Relaxed structures from a DFT study of MoO2Cl2 adsorbed on hydroxylated wurtzite ZnO(0001), with 5.6 bridging OH per nm²

They can include metastable forms and reference structures, such as a clean host or a free molecule. Learned potentials proposed many of the starting structures, and made any amorphous part.

A slab (Cl2H12MoO56Zn48), relaxed in r2SCAN+rVV10 with the first 54 atoms held:
119
Lattice="11.174 0 0 -5.587 9.677 0 0 0 33" pbc="T T F"
H 0.863 1.576 5
H 6.45 1.576 5
H 0.863 4.802 5
H 6.45 4.801 5
H 0.863 8.027 5
H 6.45 8.027 5
O 0.86 1.577 5.964
O 6.447 1.577 5.964
O 3.672 3.197 5.997
O 9.259 3.197 5.997
O 0.86 4.803 5.964
O 6.447 4.803 5.964
O -1.915 6.423 5.997
O 3.672 6.423 5.997
O 0.86 8.028 5.964
O 6.447 8.029 5.964
O -1.915 9.648 5.997
O 3.672 9.649 5.997
Zn 4.475 1.585 6.592
Zn 10.062 1.585 6.592
Zn 1.898 3.19 6.626
Zn 7.486 3.19 6.626
Zn -1.112 4.81 6.592
Zn 4.475 4.81 6.592
Zn -3.688 6.416 6.626
Zn 1.899 6.416 6.626
Zn -1.112 8.036 6.592
Zn 4.475 8.036 6.592
Zn -3.688 9.642 6.626
Zn 1.898 9.642 6.626
O 4.606 1.587 8.586
O 10.193 1.587 8.586
O 1.752 3.179 8.559
O 7.339 3.179 8.559
O -0.981 4.812 8.586
O 4.606 4.812 8.586
O 1.752 6.405 8.559
O 7.339 6.405 8.559
O -0.981 8.038 8.586
O 4.606 8.038 8.586
O -3.836 9.63 8.559
O 1.752 9.63 8.559
Zn 3.638 3.2 9.166
Zn 9.225 3.2 9.166
Zn -1.949 6.425 9.166
Zn 3.638 6.425 9.166
Zn -1.949 9.651 9.166
Zn 3.638 9.651 9.166
Zn 0.864 1.565 9.272
Zn 6.451 1.565 9.272
Zn 0.864 4.791 9.272
Zn 6.451 4.79 9.272
Zn 0.864 8.016 9.272
Zn 6.451 8.016 9.272
O 3.643 3.185 11.145
O 9.18 3.211 11.14
O -1.942 6.392 11.148
O 3.608 6.431 11.147
O -1.955 9.615 11.13
O 3.628 9.647 11.129
O 0.884 1.554 11.208
O 6.481 1.603 11.197
O 6.41 4.852 11.213
O 0.895 8.034 11.235
O 6.388 8.022 11.208
O 0.87 4.759 11.261
Zn 4.592 1.557 11.733
Zn 10.144 1.588 11.714
Zn -1.035 4.777 11.814
Zn 4.525 4.826 11.804
Zn 7.382 6.453 11.845
Zn -1.008 8.011 11.752
Zn -3.798 9.59 11.835
Zn 7.406 0.01 11.884
Zn 1.832 3.128 11.881
Zn 7.337 3.243 11.859
Zn 1.804 6.4 11.892
Zn 4.512 8.042 11.868
O 10.201 1.68 13.636
O 4.668 1.47 13.653
O -0.962 7.969 13.719
O 7.391 0.077 13.841
O 7.257 3.413 13.812
O -1.024 4.72 13.818
O 4.446 4.813 13.764
O -3.738 6.54 13.787
O 4.398 8.096 13.811
O -3.756 9.522 13.785
O 1.881 3.013 13.895
O 1.742 6.352 13.888
Zn 0.873 4.645 14.28
Zn 0.905 8.112 14.255
Zn -1.895 9.589 14.279
Zn 0.812 1.41 14.373
Zn 3.817 3.079 14.393
Zn 9.128 3.135 14.381
Zn 6.325 5.023 14.383
Zn -1.907 6.396 14.385
Zn 9.28 0.161 14.572
Zn 6.482 1.731 14.602
Zn 3.684 6.441 14.634
Zn 6.264 8.057 14.595
O 11.118 0.094 15.699
O 8.369 1.779 15.703
O 5.617 6.401 15.7
O 5.05 2.554 15.932
O 4.03 0.145 16.279
H 4.432 1.059 16.349
O 0.76 8.201 16.273
O 2.836 6.435 16.528
H -0.86 9.191 16.54
H -0.002 0.181 16.655
H 8.444 1.872 16.656
H 5.252 3.136 16.671
Cl 0.874 4.206 16.655
Cl -1.492 6.352 16.688
H 5.514 6.365 16.654
Mo 1.164 6.639 17.021
O 1.158 6.85 18.687

A slab (Cl2H12MoO56Zn48), relaxed in r2SCAN+rVV10 with the first 54 atoms held:
119
Lattice="11.174 0 0 -5.587 9.677 0 0 0 33" pbc="T T F"
H 0.863 1.576 5
H 6.45 1.576 5
H 0.863 4.802 5
H 6.45 4.801 5
H 0.863 8.027 5
H 6.45 8.027 5
O 0.86 1.577 5.964
O 6.447 1.577 5.964
O 3.672 3.197 5.997
O 9.259 3.197 5.997
O 0.86 4.803 5.964
O 6.447 4.803 5.964
O -1.915 6.423 5.997
O 3.672 6.423 5.997
O 0.86 8.028 5.964
O 6.447 8.029 5.964
O -1.915 9.648 5.997
O 3.672 9.649 5.997
Zn 4.475 1.585 6.592
Zn 10.062 1.585 6.592
Zn 1.898 3.19 6.626
Zn 7.486 3.19 6.626
Zn -1.112 4.81 6.592
Zn 4.475 4.81 6.592
Zn -3.688 6.416 6.626
Zn 1.899 6.416 6.626
Zn -1.112 8.036 6.592
Zn 4.475 8.036 6.592
Zn -3.688 9.642 6.626
Zn 1.898 9.642 6.626
O 4.606 1.587 8.586
O 10.193 1.587 8.586
O 1.752 3.179 8.559
O 7.339 3.179 8.559
O -0.981 4.812 8.586
O 4.606 4.812 8.586
O 1.752 6.405 8.559
O 7.339 6.405 8.559
O -0.981 8.038 8.586
O 4.606 8.038 8.586
O -3.836 9.63 8.559
O 1.752 9.63 8.559
Zn 3.638 3.2 9.166
Zn 9.225 3.2 9.166
Zn -1.949 6.425 9.166
Zn 3.638 6.425 9.166
Zn -1.949 9.651 9.166
Zn 3.638 9.651 9.166
Zn 0.864 1.565 9.272
Zn 6.451 1.565 9.272
Zn 0.864 4.791 9.272
Zn 6.451 4.79 9.272
Zn 0.864 8.016 9.272
Zn 6.451 8.016 9.272
O 9.197 3.215 11.13
O 3.603 6.448 11.137
O -1.948 9.629 11.143
O 3.628 9.657 11.125
O 0.894 1.553 11.209
O 6.468 1.603 11.199
O 3.65 3.179 11.152
O 6.408 4.853 11.195
O -1.966 6.391 11.156
O 0.887 8.037 11.238
O 6.397 8.007 11.214
O 0.877 4.762 11.265
Zn 10.152 1.592 11.708
Zn -1.02 8.005 11.741
Zn 4.596 1.564 11.779
Zn 7.346 3.251 11.827
Zn -1.034 4.786 11.81
Zn 4.533 4.841 11.784
Zn -3.8 9.582 11.828
Zn 7.407 0.016 11.876
Zn 1.838 3.13 11.883
Zn 1.809 6.406 11.891
Zn 7.357 6.425 11.906
Zn 4.517 8.05 11.855
O -0.953 1.69 13.627
O 4.663 1.484 13.732
O 4.414 4.868 13.715
O -0.986 7.962 13.714
O 7.385 0.091 13.834
O 7.307 3.421 13.75
O -1.003 4.739 13.817
O 7.381 6.469 13.85
O 4.395 8.136 13.794
O -3.768 9.504 13.786
O 1.888 3.019 13.909
O 1.74 6.378 13.893
Zn 0.887 8.131 14.223
Zn 9.143 3.148 14.349
Zn 0.888 4.662 14.267
Zn -1.909 9.596 14.257
Zn 0.821 1.409 14.373
Zn 3.824 3.136 14.385
Zn -1.943 6.384 14.371
Zn 9.286 0.181 14.56
Zn 6.522 1.778 14.584
Zn 6.25 4.907 14.562
Zn 3.683 6.477 14.608
Zn 6.248 8.028 14.586
O -0.033 0.11 15.712
O 8.393 1.781 15.69
O 5.387 3.17 15.708
O 5.543 6.453 15.728
O 0.684 8.251 16.248
O -1.66 9.535 16.327
H -0.761 9.129 16.431
O 2.812 6.559 16.545
H 8.454 1.89 16.643
H -0.047 0.229 16.666
H 5.267 3.135 16.661
Cl 0.905 4.278 16.667
Cl -1.546 6.338 16.706
H 5.353 6.442 16.67
H -2.233 8.864 16.724
Mo 1.138 6.704 17.019
O 1.11 6.93 18.684

A slab (Cl2H12MoO56Zn48), relaxed in r2SCAN+rVV10 with the first 54 atoms held:
119
Lattice="11.174 0 0 -5.587 9.677 0 0 0 33" pbc="T T F"
H 0.863 1.576 5
H 6.45 1.576 5
H 0.863 4.802 5
H 6.45 4.801 5
H 0.863 8.027 5
H 6.45 8.027 5
O 0.86 1.577 5.964
O 6.447 1.577 5.964
O 3.672 3.197 5.997
O 9.259 3.197 5.997
O 0.86 4.803 5.964
O 6.447 4.803 5.964
O -1.915 6.423 5.997
O 3.672 6.423 5.997
O 0.86 8.028 5.964
O 6.447 8.029 5.964
O -1.915 9.648 5.997
O 3.672 9.649 5.997
Zn 4.475 1.585 6.592
Zn 10.062 1.585 6.592
Zn 1.898 3.19 6.626
Zn 7.486 3.19 6.626
Zn -1.112 4.81 6.592
Zn 4.475 4.81 6.592
Zn -3.688 6.416 6.626
Zn 1.899 6.416 6.626
Zn -1.112 8.036 6.592
Zn 4.475 8.036 6.592
Zn -3.688 9.642 6.626
Zn 1.898 9.642 6.626
O 4.606 1.587 8.586
O 10.193 1.587 8.586
O 1.752 3.179 8.559
O 7.339 3.179 8.559
O -0.981 4.812 8.586
O 4.606 4.812 8.586
O 1.752 6.405 8.559
O 7.339 6.405 8.559
O -0.981 8.038 8.586
O 4.606 8.038 8.586
O -3.836 9.63 8.559
O 1.752 9.63 8.559
Zn 3.638 3.2 9.166
Zn 9.225 3.2 9.166
Zn -1.949 6.425 9.166
Zn 3.638 6.425 9.166
Zn -1.949 9.651 9.166
Zn 3.638 9.651 9.166
Zn 0.864 1.565 9.272
Zn 6.451 1.565 9.272
Zn 0.864 4.791 9.272
Zn 6.451 4.79 9.272
Zn 0.864 8.016 9.272
Zn 6.451 8.016 9.272
O 9.188 3.149 11.134
O 3.627 3.237 11.133
O -1.996 6.395 11.122
O 3.611 6.421 11.14
O 3.591 9.608 11.149
O -2.003 9.66 11.124
O 0.882 1.612 11.242
O 6.465 1.578 11.216
O 0.866 4.807 11.202
O 6.481 4.771 11.231
O 0.843 8.041 11.2
O 6.468 8.034 11.261
Zn 10.139 1.544 11.723
Zn 4.559 1.598 11.693
Zn -1.036 4.778 11.696
Zn -1.056 8.026 11.69
Zn 4.588 4.834 11.778
Zn 4.553 8.014 11.778
Zn 1.821 3.243 11.903
Zn 1.765 6.432 11.873
Zn 7.377 6.38 11.918
Zn 1.75 9.634 11.92
Zn -3.797 9.675 11.912
Zn 7.386 3.16 11.961
O 4.499 1.609 13.61
O -1.058 4.716 13.619
O -1.169 8.013 13.606
O 10.161 1.431 13.678
O 4.642 4.912 13.724
O 1.71 6.468 13.808
O 4.583 7.992 13.755
O 1.876 3.325 13.897
O 7.384 6.36 13.921
O 1.7 9.611 13.893
O 1.772 0.074 13.96
O 7.448 3.082 13.953
Zn -1.871 6.343 14.324
Zn 6.444 8.034 14.318
Zn 3.575 9.576 14.313
Zn -1.875 9.666 14.335
Zn 0.793 1.753 14.389
Zn 9.347 3.095 14.363
Zn 3.77 3.264 14.367
Zn 3.577 6.406 14.389
Zn 0.607 8 14.55
Zn 6.234 1.525 14.605
Zn 6.404 4.657 14.625
Zn 0.708 4.867 14.561
O -0.293 6.359 15.639
O -0.207 3.057 15.663
O 5.297 3.097 15.685
O -0.329 9.591 15.684
O 6.302 8.155 16.359
O 3.811 9.348 16.369
H 4.752 9.102 16.499
H -0.278 2.967 16.617
H 5.249 3.282 16.628
O 6.912 5.335 16.552
Cl 3.317 6.266 16.638
H -0.396 6.374 16.595
H 3.371 8.507 16.618
H -0.469 9.562 16.635
Mo 6.865 6.846 17.421
Cl -2.206 7.401 18.127
O 5.885 6.719 18.783

A slab (Cl2H12MoO56Zn48), relaxed in r2SCAN+rVV10 with the first 54 atoms held:
119
Lattice="11.174 0 0 -5.587 9.677 0 0 0 33" pbc="T T F"
H 0.863 1.576 5
H 6.45 1.576 5
H 0.863 4.802 5
H 6.45 4.801 5
H 0.863 8.027 5
H 6.45 8.027 5
O 0.86 1.577 5.964
O 6.447 1.577 5.964
O 3.672 3.197 5.997
O 9.259 3.197 5.997
O 0.86 4.803 5.964
O 6.447 4.803 5.964
O -1.915 6.423 5.997
O 3.672 6.423 5.997
O 0.86 8.028 5.964
O 6.447 8.029 5.964
O -1.915 9.648 5.997
O 3.672 9.649 5.997
Zn 4.475 1.585 6.592
Zn 10.062 1.585 6.592
Zn 1.898 3.19 6.626
Zn 7.486 3.19 6.626
Zn -1.112 4.81 6.592
Zn 4.475 4.81 6.592
Zn -3.688 6.416 6.626
Zn 1.899 6.416 6.626
Zn -1.112 8.036 6.592
Zn 4.475 8.036 6.592
Zn -3.688 9.642 6.626
Zn 1.898 9.642 6.626
O 4.606 1.587 8.586
O 10.193 1.587 8.586
O 1.752 3.179 8.559
O 7.339 3.179 8.559
O -0.981 4.812 8.586
O 4.606 4.812 8.586
O 1.752 6.405 8.559
O 7.339 6.405 8.559
O -0.981 8.038 8.586
O 4.606 8.038 8.586
O -3.836 9.63 8.559
O 1.752 9.63 8.559
Zn 3.638 3.2 9.166
Zn 9.225 3.2 9.166
Zn -1.949 6.425 9.166
Zn 3.638 6.425 9.166
Zn -1.949 9.651 9.166
Zn 3.638 9.651 9.166
Zn 0.864 1.565 9.272
Zn 6.451 1.565 9.272
Zn 0.864 4.791 9.272
Zn 6.451 4.79 9.272
Zn 0.864 8.016 9.272
Zn 6.451 8.016 9.272
O 3.612 3.235 11.132
O 9.203 3.169 11.13
O -1.978 6.375 11.134
O 3.629 6.417 11.14
O 3.586 9.59 11.145
O -2.005 9.663 11.13
O 0.897 1.605 11.233
O 6.446 1.585 11.216
O 0.874 4.809 11.212
O 6.488 4.772 11.223
O 0.831 8.063 11.192
O 6.461 8.027 11.27
Zn 10.143 1.541 11.667
Zn 4.543 1.608 11.728
Zn -1.064 8.027 11.692
Zn -1.016 4.77 11.757
Zn 4.595 4.812 11.771
Zn 1.772 6.456 11.819
Zn 4.552 8.01 11.804
Zn 1.816 3.233 11.93
Zn 7.395 3.158 11.939
Zn 7.387 6.376 11.912
Zn 1.747 9.649 11.916
Zn -3.799 9.666 11.921
O 10.164 1.414 13.59
O 4.448 1.645 13.646
O -1.184 8.011 13.609
O -0.968 4.684 13.705
O 4.676 4.884 13.71
O 1.738 6.589 13.75
O 4.561 7.964 13.808
O 7.485 3.076 13.912
O 1.819 3.305 13.929
O 7.412 6.345 13.913
O 1.694 9.652 13.886
O 1.752 0.034 13.972
Zn -1.844 6.324 14.34
Zn 6.441 7.996 14.337
Zn 3.57 9.583 14.301
Zn -1.892 9.672 14.338
Zn 0.764 1.715 14.38
Zn 9.375 3.053 14.357
Zn 3.579 6.359 14.351
Zn 3.739 3.306 14.489
Zn 0.855 4.987 14.527
Zn 0.594 8.06 14.538
Zn 6.225 1.544 14.595
Zn 6.447 4.628 14.587
O -0.263 6.382 15.644
O 5.387 3.082 15.687
O -0.35 9.589 15.683
O -0.479 2.475 15.867
O 9.607 0.125 16.29
H 10.044 1.026 16.332
Cl 2.869 5.22 16.306
O 6.167 7.955 16.37
O 7.088 5.25 16.509
H 4.706 9.151 16.529
H -0.177 3.067 16.563
H 5.373 3.222 16.638
H -0.322 6.421 16.604
H -0.473 9.543 16.635
Mo 6.878 6.717 17.422
Cl -2.271 7.469 18.176
O 5.853 6.425 18.727

A slab (H12O54Zn48), relaxed in r2SCAN+rVV10 with the first 54 atoms held:
114
Lattice="11.174 0 0 -5.587 9.677 0 0 0 29" pbc="T T F"
H 0.863 1.576 5
H 6.45 1.576 5
H 0.863 4.802 5
H 6.45 4.801 5
H 0.863 8.027 5
H 6.45 8.027 5
O 0.86 1.577 5.964
O 6.447 1.577 5.964
O 3.672 3.197 5.997
O 9.259 3.197 5.997
O 0.86 4.803 5.964
O 6.447 4.803 5.964
O -1.915 6.423 5.997
O 3.672 6.423 5.997
O 0.86 8.028 5.964
O 6.447 8.029 5.964
O -1.915 9.648 5.997
O 3.672 9.649 5.997
Zn 4.475 1.585 6.592
Zn 10.062 1.585 6.592
Zn 1.898 3.19 6.626
Zn 7.486 3.19 6.626
Zn -1.112 4.81 6.592
Zn 4.475 4.81 6.592
Zn -3.688 6.416 6.626
Zn 1.899 6.416 6.626
Zn -1.112 8.036 6.592
Zn 4.475 8.036 6.592
Zn -3.688 9.642 6.626
Zn 1.898 9.642 6.626
O 4.606 1.587 8.586
O 10.193 1.587 8.586
O 1.752 3.179 8.559
O 7.339 3.179 8.559
O -0.981 4.812 8.586
O 4.606 4.812 8.586
O 1.752 6.405 8.559
O 7.339 6.405 8.559
O -0.981 8.038 8.586
O 4.606 8.038 8.586
O -3.836 9.63 8.559
O 1.752 9.63 8.559
Zn 3.638 3.2 9.166
Zn 9.225 3.2 9.166
Zn -1.949 6.425 9.166
Zn 3.638 6.425 9.166
Zn -1.949 9.651 9.166
Zn 3.638 9.651 9.166
Zn 0.864 1.565 9.272
Zn 6.451 1.565 9.272
Zn 0.864 4.791 9.272
Zn 6.451 4.79 9.272
Zn 0.864 8.016 9.272
Zn 6.451 8.016 9.272
O 9.168 3.179 11.123
O -1.992 6.375 11.147
O 3.607 6.459 11.135
O -1.949 9.631 11.127
O 3.605 9.663 11.117
O 0.913 1.575 11.239
O 6.454 1.568 11.197
O 3.583 3.186 11.151
O 6.439 4.847 11.206
O 0.883 8.031 11.212
O 6.46 8.013 11.231
O 0.872 4.796 11.268
Zn 4.574 1.579 11.748
Zn 10.157 1.581 11.697
Zn 4.54 4.82 11.694
Zn -1.021 7.996 11.691
Zn -1.051 4.762 11.756
Zn 4.556 8.077 11.762
Zn 7.319 3.205 11.855
Zn 1.799 6.441 11.904
Zn -3.762 9.604 11.88
Zn 1.796 9.656 11.922
Zn 1.789 3.188 11.971
Zn 7.372 6.414 11.973
O -0.942 1.634 13.622
O 4.446 4.848 13.62
O -1.022 7.909 13.622
O 4.582 1.571 13.679
O -1.082 4.626 13.722
O 4.52 8.179 13.699
O 7.224 3.285 13.785
O 1.816 6.473 13.915
O -3.665 9.555 13.862
O 1.8 9.645 13.861
O 7.399 6.42 13.977
O 1.765 3.192 14.081
Zn 9.075 3.054 14.287
Zn 3.732 6.515 14.309
Zn -1.765 9.583 14.301
Zn 0.834 1.433 14.371
Zn 3.752 3.184 14.351
Zn 0.74 4.896 14.411
Zn -1.863 6.321 14.359
Zn 9.27 0.138 14.505
Zn 6.217 4.832 14.541
Zn 0.742 8.087 14.486
Zn 6.297 8.047 14.58
Zn 6.403 1.605 14.696
O -0.023 0.072 15.716
O 8.385 1.714 15.711
O 5.294 3.243 15.73
O -0.276 6.191 15.722
O 5.286 6.461 15.698
O -0.237 9.533 15.704
H -0.377 9.393 16.643
H -0.016 0.146 16.674
H 8.536 1.802 16.655
H 5.166 3.3 16.681
H -0.378 6.061 16.668
H 5.16 6.449 16.65
